Relaxed point defects in BaCaAu4O8 (I-4)

Each is one defect in a periodic cell, named by the atoms that it adds and removes. Nearby atoms may have rearranged, and its site needn't be the most stable one. Unless it was free, the lattice is the bulk crystal's, which may come from another functional.

Ca in place of one O atom (Au20Ba5Ca6O39, charge -1, atomic moments summing to 0.9 μB), loosely relaxed in r2SCAN:
70
Lattice="0 0 -10.197 9.3524 3.1175 -5.0985 3.1175 -9.3524 -5.0985" pbc="T T T"
O 11.486 -4.826 -18.354
Ca 9.486 -6.299 -17.747
O 10.645 -2.107 -17.409
Au 6.475 -7.794 -16.487
O 10.78 -5.512 -15.875
O 8.182 -7.072 -15.783
Ba 9.2 -3.341 -15.34
O 5.494 -8.023 -14.739
Au 11.031 -6.421 -14.084
Au 7.837 0.136 -14.119
Au 4.749 -6.323 -14.004
Au 7.966 -6.212 -13.702
O 7.184 -4.327 -13.749
O 8.396 -1.634 -13.356
O 10.557 -4.658 -13.276
O 4.212 -4.551 -13.128
Ca 6.314 -2.48 -13.084
O 7.727 1.07 -12.355
O 4.82 -0.968 -12.342
O 4.934 -7.177 -12.152
Ca 6.228 -5.108 -11.877
Au 9.302 -4.839 -11.692
Au 3.112 -7.827 -11.494
Au 3.034 -4.712 -11.47
Au 3.075 -1.56 -11.531
Au 9.228 -1.607 -11.54
Au 9.507 1.555 -11.539
O 7.452 -2.353 -10.895
O 1.36 -2.279 -10.781
O 11.114 -3.871 -10.739
O 4.711 -4.042 -10.594
O 7.928 -4.985 -10.175
Ba 6.303 -0.008 -10.198
O 2.011 -4.928 -9.762
O 3.983 -1.22 -9.783
O 3.873 -7.704 -9.669
O 10.092 -1.396 -9.727
O 8.659 1.231 -9.748
Ba 5.895 -6.268 -9.163
Au 7.711 -3.286 -9.116
Au 1.52 -3.157 -8.982
Au 10.861 -3.073 -8.956
Au 4.446 -2.976 -8.911
O 7.426 -1.512 -8.167
O 1.131 -1.341 -8.174
O 5.277 1.196 -8.097
O 7.581 -7.656 -7.952
O 4.394 -4.665 -7.94
Ca 9.389 -0.086 -7.699
Ca 2.84 -6.213 -7.562
Ca 3.162 0.108 -7.635
O 8.075 -4.329 -7.428
O 4.46 -1.883 -7.252
O 8.024 1.899 -7.257
O 4.679 -8.243 -7.247
O 1.618 -4.147 -7.225
Au 6.307 -1.524 -6.502
Au 6.378 -4.758 -6.36
Au 6.217 1.52 -6.382
O 8.028 -0.847 -5.69
O 4.617 -5.493 -5.579
O 1.848 -0.886 -5.643
O 4.437 1.053 -5.58
Ba 3.15 -9.268 -5.221
Ba 3.204 -3.275 -5.237
O 5.314 -1.652 -4.766
O 7.106 1.863 -4.608
Au 4.701 0.033 -3.883
Au 1.594 -0.024 -3.841
O 2.135 -1.806 -3.083

Ca in place of one Au atom (Au19Ba5Ca6O40, charge -1), loosely relaxed in r2SCAN:
70
Lattice="0 0 -10.197 9.3524 3.1175 -5.0985 3.1175 -9.3524 -5.0985" pbc="T T T"
O 11.361 -4.856 -18.311
Ca 9.347 -6.214 -17.856
O 10.471 -2.113 -17.428
Au 6.277 -7.776 -16.575
O 7.988 -7.059 -15.821
O 10.693 -5.46 -15.816
Ba 9.325 -3.128 -15.264
O 5.389 -8.037 -14.777
O 7.062 -4.489 -14.804
Au 4.697 -6.266 -14.056
Au 10.954 -6.344 -14.027
Au 7.775 -6.181 -14.026
Au 7.78 0.079 -14.02
O 4.337 -4.472 -13.287
O 10.451 -4.578 -13.198
O 8.266 -1.691 -13.19
Ca 6.188 -3.149 -12.682
O 4.777 -7.185 -12.268
O 7.659 -5.164 -12.3
O 4.836 -0.97 -12.296
O 7.667 1.115 -12.31
Au 3.026 -7.816 -11.488
Au 9.445 -4.682 -11.479
Ca 3.057 -4.58 -11.451
Au 3.094 -1.562 -11.474
Au 9.272 -1.568 -11.456
Au 9.463 1.59 -11.513
O 11.162 -3.98 -10.712
O 5.019 -3.772 -10.713
O 1.506 -2.566 -10.745
O 7.577 -2.306 -10.716
Ba 6.213 -6.151 -10.201
Ba 0.03 -0.076 -10.218
Ba 6.264 0.013 -10.22
O 3.94 -7.593 -9.705
O 8.555 -4.895 -9.681
O 3.962 -1.289 -9.678
O 10.149 -1.349 -9.672
O 8.585 1.326 -9.717
O 2.246 -5.082 -9.435
Au 7.808 -3.19 -8.923
Au 10.825 -3.077 -8.921
Au 4.701 -2.991 -8.92
Au 1.639 -3.282 -8.843
O 7.282 -7.581 -8.108
O 5.158 -4.793 -8.121
O 1.145 -1.417 -8.14
O 7.274 -1.406 -8.118
O 5.164 1.387 -8.122
Ca 9.31 -0.11 -7.677
Ca 3.126 0.002 -7.656
Ca 3.081 -6.235 -7.615
O 4.507 -8.3 -7.199
O 7.952 -4.208 -7.203
O 4.488 -2.003 -7.16
O 7.966 1.98 -7.211
O 1.716 -4.141 -7.065
Au 6.173 -4.7 -6.401
Au 6.28 -1.515 -6.375
Au 6.168 1.54 -6.393
O 4.469 -5.447 -5.67
O 1.809 -0.808 -5.636
O 7.998 -0.808 -5.616
O 4.44 0.88 -5.628
Ba 3.166 -3.134 -5.058
O 5.419 -1.703 -4.576
O 7.045 1.781 -4.595
Au 4.685 0.004 -3.834
Au 1.55 0.057 -3.835
O 2.048 -1.719 -2.988

Au in place of one O atom (Au21Ba5Ca5O39, charge +1), loosely relaxed in r2SCAN:
70
Lattice="0 0 -10.197 9.3524 3.1175 -5.0985 3.1175 -9.3524 -5.0985" pbc="T T T"
O 11.41 -4.81 -18.3
Ca 9.385 -6.251 -17.821
O 10.809 -1.961 -17.448
Au 6.299 -7.786 -16.522
O 8.005 -7.056 -15.768
O 10.694 -5.455 -15.827
Ba 9.476 -3.099 -15.406
O 7.162 -4.479 -14.878
O 5.383 -8.009 -14.749
Au 4.723 -6.283 -13.989
Au 10.902 -6.303 -14.012
Au 7.755 -6.167 -13.99
Au 7.782 0.071 -14.048
Ca 6.419 -2.995 -13.35
O 8.351 -1.719 -13.298
O 4.326 -4.468 -13.196
O 10.368 -4.518 -13.215
O 7.551 -5.114 -12.271
O 4.832 -1.115 -12.274
O 7.634 1.044 -12.3
O 4.836 -7.286 -12.248
Au 3.049 -7.82 -11.465
Au 9.364 -4.659 -11.478
Au 3.313 -4.631 -11.466
Au 9.257 -1.619 -11.513
Au 9.396 1.557 -11.462
Au 3.036 -1.581 -11.438
Au 5.634 -3.696 -10.883
O 11.084 -3.96 -10.719
O 1.333 -2.313 -10.685
O 7.514 -2.329 -10.723
Ba 6.209 0.011 -10.181
Ba 6.248 -6.467 -10.055
O 2.381 -4.887 -9.686
O 8.502 -4.915 -9.68
O 10.082 -1.379 -9.702
O 8.521 1.339 -9.662
O 3.878 -7.614 -9.64
O 3.862 -1.277 -9.609
Au 1.575 -3.211 -8.909
Au 7.816 -3.2 -8.903
Au 10.884 -3.047 -8.934
Au 4.518 -2.979 -8.774
O 5.068 -4.798 -8.075
O 1.051 -1.438 -8.085
O 7.296 -1.409 -8.114
O 5.093 1.415 -8.063
O 7.373 -7.677 -8.011
Ca 9.331 0.008 -7.652
Ca 3.078 -6.259 -7.63
Ca 3.05 0.028 -7.633
O 4.524 -8.267 -7.166
O 1.694 -4.241 -7.185
O 7.948 -4.22 -7.209
O 7.911 2.052 -7.183
O 4.412 -1.928 -7.063
Au 6.164 -4.708 -6.404
Au 6.266 -1.498 -6.404
Au 6.141 1.549 -6.361
O 7.995 -0.821 -5.651
O 4.476 -5.41 -5.586
O 1.732 -0.823 -5.583
O 4.462 0.773 -5.59
Ba 3.037 -3.15 -5.06
Ba 9.336 3.111 -5.091
O 5.347 -1.741 -4.649
O 7.026 1.773 -4.568
Au 4.688 -0.078 -3.782
Au 1.511 0.043 -3.779
O 2.036 -1.731 -2.973

Au in place of one O atom (Au21Ba5Ca5O39, charge -1), loosely relaxed in r2SCAN:
70
Lattice="0 0 -10.197 9.3524 3.1175 -5.0985 3.1175 -9.3524 -5.0985" pbc="T T T"
O 11.393 -4.822 -18.311
Ca 9.392 -6.266 -17.829
O 10.692 -2.018 -17.461
Au 6.298 -7.781 -16.542
O 8.03 -7.098 -15.796
O 10.711 -5.476 -15.833
Ba 9.507 -3.095 -15.401
O 7.217 -4.511 -14.909
O 5.407 -8.027 -14.757
Au 4.738 -6.287 -14.016
Au 10.936 -6.326 -14.017
Au 7.818 -6.194 -14.015
Au 7.818 0.049 -14.023
O 4.367 -4.458 -13.265
Ca 6.442 -3.134 -13.333
O 8.342 -1.752 -13.274
O 10.441 -4.529 -13.229
O 4.839 -7.295 -12.278
O 7.652 -5.138 -12.315
O 7.613 1.007 -12.268
O 4.807 -1.005 -12.222
Au 3.054 -7.816 -11.485
Au 9.438 -4.651 -11.494
Au 3.391 -4.604 -11.488
Au 9.289 -1.612 -11.504
Au 9.385 1.537 -11.459
Au 3.02 -1.558 -11.417
Au 5.624 -3.407 -10.83
O 11.156 -3.949 -10.739
O 1.322 -2.331 -10.698
O 7.549 -2.287 -10.668
Ba 6.225 -6.311 -10.156
Ba 0.016 -0.011 -10.19
Ba 6.173 -0.039 -10.101
O 3.913 -7.606 -9.675
O 2.403 -4.909 -9.695
O 8.557 -4.902 -9.694
O 10.139 -1.348 -9.708
O 8.512 1.305 -9.663
O 3.802 -1.297 -9.564
Au 1.598 -3.233 -8.922
Au 7.84 -3.202 -8.876
Au 10.877 -3.043 -8.942
Au 4.463 -3.055 -8.605
O 7.309 -7.591 -8.056
O 5.123 -4.945 -8.089
O 1.037 -1.454 -8.089
O 7.307 -1.413 -8.056
O 5.136 1.411 -8.037
Ca 3.119 -6.243 -7.661
Ca 9.389 -0.053 -7.632
Ca 3.064 0.005 -7.638
O 4.522 -8.271 -7.179
O 1.736 -4.253 -7.194
O 7.988 -4.268 -7.213
O 7.956 2.041 -7.181
O 4.418 -1.687 -6.902
Au 6.196 -4.764 -6.425
Au 6.293 -1.454 -6.313
Au 6.183 1.566 -6.334
O 4.49 -5.422 -5.609
O 1.725 -0.827 -5.598
O 8.085 -0.832 -5.616
O 4.487 0.886 -5.537
Ba 3.109 -3.11 -5.087
O 5.431 -1.683 -4.529
O 7.082 1.773 -4.544
Au 1.523 0.047 -3.801
Au 4.698 -0.003 -3.75
O 2.05 -1.724 -2.993

Au in place of one O atom (Au21Ba5Ca5O39, charge -3), loosely relaxed in r2SCAN:
70
Lattice="0 0 -10.197 9.3524 3.1175 -5.0985 3.1175 -9.3524 -5.0985" pbc="T T T"
O 11.382 -4.838 -18.32
Ca 9.38 -6.255 -17.845
O 10.679 -2.018 -17.424
Au 6.297 -7.788 -16.549
O 8.047 -7.117 -15.809
O 10.697 -5.478 -15.844
Ba 9.496 -3.105 -15.38
O 7.191 -4.495 -14.888
O 5.404 -8.034 -14.757
Au 4.723 -6.287 -14.017
Au 10.943 -6.329 -14.027
Au 7.812 -6.197 -14.021
Au 7.814 0.058 -14.036
O 4.349 -4.451 -13.258
Ca 6.443 -3.128 -13.299
O 8.315 -1.747 -13.305
O 10.463 -4.523 -13.237
O 4.84 -7.303 -12.28
O 7.639 -5.133 -12.317
O 7.597 1.012 -12.278
O 4.803 -0.973 -12.221
Au 3.047 -7.824 -11.493
Au 3.379 -4.603 -11.472
Au 9.442 -4.648 -11.486
Au 9.285 -1.58 -11.511
Au 9.39 1.53 -11.476
Au 3.02 -1.556 -11.422
Au 5.59 -3.392 -10.801
O 11.174 -3.926 -10.73
O 7.515 -2.356 -10.675
O 1.315 -2.327 -10.717
Ba 6.228 -6.298 -10.181
Ba 0.008 -0.002 -10.201
Ba 6.188 -0.061 -10.106
O 3.911 -7.591 -9.684
O 2.408 -4.923 -9.687
O 8.56 -4.932 -9.674
O 10.155 -1.314 -9.681
O 8.516 1.287 -9.673
O 3.806 -1.308 -9.564
Au 1.63 -3.224 -8.93
Au 10.875 -3.024 -8.926
Au 7.834 -3.221 -8.838
Au 4.482 -3.114 -8.511
O 7.305 -7.581 -8.075
O 5.161 -5.047 -8.097
O 1.046 -1.439 -8.109
O 7.313 -1.378 -8.051
O 5.141 1.401 -8.049
Ca 3.061 0.011 -7.668
Ca 3.112 -6.238 -7.641
Ca 9.398 -0.058 -7.648
O 4.502 -8.262 -7.181
O 8.016 -4.319 -7.155
O 1.815 -4.222 -7.202
O 7.97 2.031 -7.185
O 4.423 -1.633 -6.911
Au 6.2 -4.794 -6.411
Au 6.3 -1.426 -6.314
Au 6.187 1.569 -6.337
O 4.458 -5.42 -5.614
O 1.734 -0.823 -5.619
O 8.101 -0.825 -5.626
O 4.477 0.895 -5.545
Ba 3.113 -3.097 -5.098
O 5.427 -1.687 -4.525
O 7.087 1.796 -4.543
Au 4.691 0.004 -3.761
Au 1.517 0.052 -3.811
O 2.043 -1.731 -3.004

Au in place of one O atom (Au21Ba5Ca5O39, charge -2, atomic moments summing to 0.9 μB), loosely relaxed in r2SCAN:
70
Lattice="0 0 -10.197 9.3524 3.1175 -5.0985 3.1175 -9.3524 -5.0985" pbc="T T T"
O 11.391 -4.828 -18.311
Ca 9.383 -6.26 -17.836
O 10.693 -2.013 -17.44
Au 6.297 -7.787 -16.546
O 8.038 -7.115 -15.804
O 10.708 -5.477 -15.837
Ba 9.5 -3.095 -15.394
O 7.21 -4.513 -14.9
O 5.406 -8.032 -14.758
Au 4.733 -6.289 -14.015
Au 10.937 -6.326 -14.021
Au 7.818 -6.203 -14.017
Au 7.813 0.055 -14.034
O 4.368 -4.456 -13.262
Ca 6.444 -3.134 -13.329
O 8.326 -1.747 -13.3
O 10.453 -4.525 -13.236
O 4.842 -7.3 -12.276
O 7.646 -5.141 -12.317
O 7.608 1.012 -12.276
O 4.8 -0.987 -12.224
Au 3.053 -7.821 -11.486
Au 9.441 -4.652 -11.49
Au 3.396 -4.598 -11.478
Au 9.29 -1.597 -11.514
Au 9.388 1.533 -11.466
Au 3.016 -1.554 -11.42
Au 5.621 -3.395 -10.822
O 11.165 -3.935 -10.732
O 1.315 -2.327 -10.708
O 7.534 -2.328 -10.672
Ba 6.228 -6.296 -10.162
Ba 0.008 -0.005 -10.192
Ba 6.186 -0.058 -10.107
O 3.914 -7.598 -9.677
O 2.408 -4.914 -9.693
O 8.563 -4.919 -9.683
O 10.147 -1.331 -9.691
O 8.514 1.299 -9.667
O 3.803 -1.303 -9.565
Au 1.614 -3.228 -8.926
Au 7.836 -3.213 -8.85
Au 10.877 -3.03 -8.93
Au 4.47 -3.08 -8.574
O 7.303 -7.585 -8.065
O 5.136 -4.988 -8.089
O 1.041 -1.446 -8.096
O 7.303 -1.392 -8.05
O 5.141 1.397 -8.044
Ca 3.112 -6.236 -7.652
Ca 9.391 -0.059 -7.641
Ca 3.066 0.005 -7.646
O 4.511 -8.266 -7.18
O 7.999 -4.302 -7.177
O 1.787 -4.231 -7.199
O 7.96 2.035 -7.183
O 4.417 -1.67 -6.901
Au 6.196 -4.781 -6.414
Au 6.292 -1.44 -6.313
Au 6.182 1.57 -6.338
O 4.472 -5.426 -5.607
O 1.728 -0.824 -5.604
O 8.089 -0.822 -5.625
O 4.481 0.894 -5.543
Ba 3.107 -3.109 -5.09
O 5.424 -1.682 -4.526
O 7.078 1.788 -4.546
Au 4.688 0.002 -3.756
Au 1.52 0.051 -3.805
O 2.042 -1.724 -2.998

Au in place of one Ba atom (Au21Ba4Ca5O40, charge +1), loosely relaxed in r2SCAN:
70
Lattice="0 0 -10.197 9.3524 3.1175 -5.0985 3.1175 -9.3524 -5.0985" pbc="T T T"
O 11.44 -4.948 -18.229
Ca 9.409 -6.234 -17.804
O 10.757 -2.052 -17.502
Au 6.177 -7.823 -16.518
O 10.691 -5.419 -15.772
O 7.875 -7.141 -15.683
Ba 9.331 -3.12 -15.278
O 5.071 -8.145 -14.847
O 7.016 -4.51 -14.759
Au 4.625 -6.365 -14.026
Au 10.941 -6.307 -13.992
Au 7.831 0.111 -14.024
Au 7.732 -6.186 -13.933
O 4.273 -4.569 -13.201
O 10.461 -4.535 -13.158
O 8.184 -1.688 -13.204
Ca 6.229 -3.123 -12.735
O 4.827 -7.321 -12.272
O 7.698 -5.059 -12.257
O 4.752 -1.188 -12.255
O 7.623 1.064 -12.268
Au 3.145 -4.593 -11.538
Au 9.308 -1.656 -11.533
Au 3.063 -7.828 -11.426
Au 9.497 -4.769 -11.417
Au 2.954 -1.485 -11.415
Au 9.385 1.575 -11.426
O 4.818 -3.892 -10.699
O 7.631 -2.354 -10.695
O 11.316 -4.433 -10.582
O 1.136 -1.818 -10.577
Ba 6.245 -6.206 -10.182
Ba 6.201 -0.047 -10.173
O 2.165 -4.706 -9.805
O 10.294 -1.542 -9.801
O 3.953 -7.559 -9.64
O 8.604 -4.959 -9.619
O 3.846 -1.295 -9.614
O 8.5 1.304 -9.639
Au 7.852 -3.23 -8.895
Au 10.966 -3.234 -8.924
Au 1.488 -3.017 -8.924
Au 4.606 -3.022 -8.894
O 5.127 -4.811 -8.105
O 7.332 -1.441 -8.101
O 7.306 -7.658 -7.979
O 1.003 -1.305 -8.031
O 5.14 1.405 -7.979
Ca 3.149 -6.27 -7.659
Ca 9.306 0.015 -7.67
Ca 3.037 -0.014 -7.611
O 1.697 -4.203 -7.308
O 4.442 -8.306 -7.18
O 7.933 -4.233 -7.157
O 4.523 -2.016 -7.157
O 8.011 2.053 -7.182
Au 6.137 -4.726 -6.364
Au 6.318 -1.523 -6.365
Au 6.277 1.573 -6.32
O 4.412 -5.473 -5.63
O 1.758 -0.829 -5.58
O 8.042 -0.773 -5.633
O 4.581 0.898 -5.477
Au 9.341 3.107 -5.23
Ba 3.124 -3.131 -5.08
O 5.442 -1.743 -4.563
O 7.389 1.89 -4.648
Au 1.511 0.055 -3.795
Au 4.726 -0.064 -3.735
O 1.993 -1.717 -2.964
